Relaxed structures: MgS0.0625Se0.5625Te0.375/Cd0.9375Mg0.0625S0.1875Se0.8125 on GaSb(001)

Each layer is strained to the substrate's lattice, and an alloy is one quasirandom cell.

Bulk Cd0.9375Mg0.0625S0.1875Se0.8125, strained in its (001) plane (15 Cd, 1 Mg, 3 S and 13 Se atoms), relaxed in r2SCAN+rVV10:
32
Lattice="8.6394 0 0 0 8.6394 0 0 0 11.9425" pbc="T T T"
Cd 0.008 4.326 0.748
Mg 4.311 4.385 0.657
Cd 4.262 8.576 0.735
Cd 0.06 8.637 0.801
Se 2.232 4.33 2.175
Se 6.41 4.33 2.17
S 2.177 8.631 2.218
Se 6.465 8.632 2.212
Cd 2.17 2.116 3.642
Cd 6.471 2.168 3.716
Cd 2.162 6.524 3.661
Cd 6.477 6.473 3.733
Se 0.024 2.141 5.211
Se 4.296 2.139 5.22
Se 0.023 6.5 5.217
Se 4.296 6.503 5.223
Cd 0.008 4.323 6.718
Cd 4.312 4.32 6.704
Cd 4.261 0.003 6.774
Cd 0.063 8.637 6.79
Se 2.168 4.331 8.241
Se 6.471 4.334 8.235
S 2.173 8.623 8.244
Se 6.47 8.625 8.235
Cd 2.177 2.101 9.668
Cd 6.461 2.153 9.739
Cd 2.227 6.532 9.72
Cd 6.406 6.485 9.791
Se 0.022 2.142 11.2
S 4.294 6.446 11.242
Se 0.019 6.502 11.19
Se 4.294 2.182 11.253

A superlattice of the two layers (22 Cd, 26 Mg, 6 S, 35 Se and 7 Te atoms), relaxed in r2SCAN:
96
Lattice="8.6394 0 0 0 8.6394 0 0 0 36.1793" pbc="T T T"
Mg 0.018 4.284 0.806
Mg 0.067 0.044 0.909
Mg 4.303 4.32 0.889
Mg 4.251 0.008 0.99
Se 6.508 4.295 2.238
S 2.13 0.029 2.321
Se 6.508 0.03 2.307
Se 2.131 4.297 2.275
Mg 2.055 6.527 3.608
Mg 2.146 2.124 3.704
Mg 6.49 2.189 3.749
Mg 6.588 6.457 3.651
Se 0.01 2.205 5.174
Se 4.307 2.214 5.156
Se 0.014 6.434 5.181
Te 4.309 6.426 5.205
Mg 8.637 0.003 6.525
Mg 4.32 0.134 6.646
Mg 0.008 4.311 6.722
Mg 4.316 4.182 6.854
Te 2.119 0.037 8.28
Te 6.519 0.048 8.28
Se 2.12 4.27 8.257
Se 6.522 4.277 8.259
Mg 2.154 6.35 9.781
Mg 6.476 6.367 9.787
Mg 2.041 2.277 9.908
Mg 6.611 2.28 9.921
Se 0.013 2.187 11.494
Te 4.318 2.184 11.485
Te 0.001 6.465 11.503
Te 4.31 6.465 11.503
Mg 0.067 0.132 13.071
Mg 8.638 4.2 13.083
Mg 4.252 0.017 13.201
Mg 4.322 4.314 13.221
S 2.118 0.053 14.509
Se 6.52 0.051 14.504
Se 2.113 4.279 14.561
Se 6.525 4.274 14.578
Mg 2.026 6.563 15.81
Mg 6.617 6.506 15.887
Mg 2.16 2.091 15.969
Mg 6.476 2.136 16.047
Se 0.023 2.128 17.411
Se 4.294 2.177 17.437
Se 0.028 6.515 17.411
Te 4.296 6.45 17.391
Cd 0.01 4.314 18.932
Cd 0.061 0.009 19.015
Cd 4.257 0.051 19.05
Mg 4.31 4.208 19.01
S 2.144 0.017 20.512
Se 6.494 0.018 20.502
Se 2.189 4.3 20.467
Se 6.453 4.299 20.459
Cd 2.159 6.524 21.948
Cd 2.139 2.114 21.992
Cd 6.481 6.474 22.014
Cd 6.502 2.164 22.058
Se 4.3 2.137 23.545
Se 0.022 6.497 23.535
Se 4.299 6.5 23.526
Se 0.023 2.138 23.596
Cd 4.313 4.323 25.046
Cd 0.008 4.339 25.084
Cd 4.263 8.633 25.117
Cd 0.062 8.615 25.156
Se 2.175 4.334 26.611
Se 6.465 4.336 26.606
S 2.18 8.62 26.619
Se 6.464 8.62 26.612
Cd 2.178 2.105 28.064
Cd 6.46 2.155 28.132
Cd 2.228 6.529 28.119
Cd 6.407 6.482 28.188
Se 0.021 2.144 29.617
Se 0.019 6.499 29.609
Se 4.296 2.195 29.67
S 4.295 6.444 29.654
Mg 4.311 4.398 31.044
Cd 0.005 4.326 31.137
Cd 4.264 8.576 31.105
Cd 0.059 8.637 31.181
Se 2.237 4.343 32.576
Se 6.402 4.344 32.578
S 2.184 8.623 32.61
Se 6.459 8.622 32.609
Cd 2.209 2.115 34.042
Cd 6.431 2.164 34.12
Cd 2.171 6.531 34.104
Cd 6.467 6.482 34.182
Se 0.026 2.135 35.582
Se 4.291 2.133 35.696
Se 0.026 6.509 35.678
Se 4.292 6.514 35.717
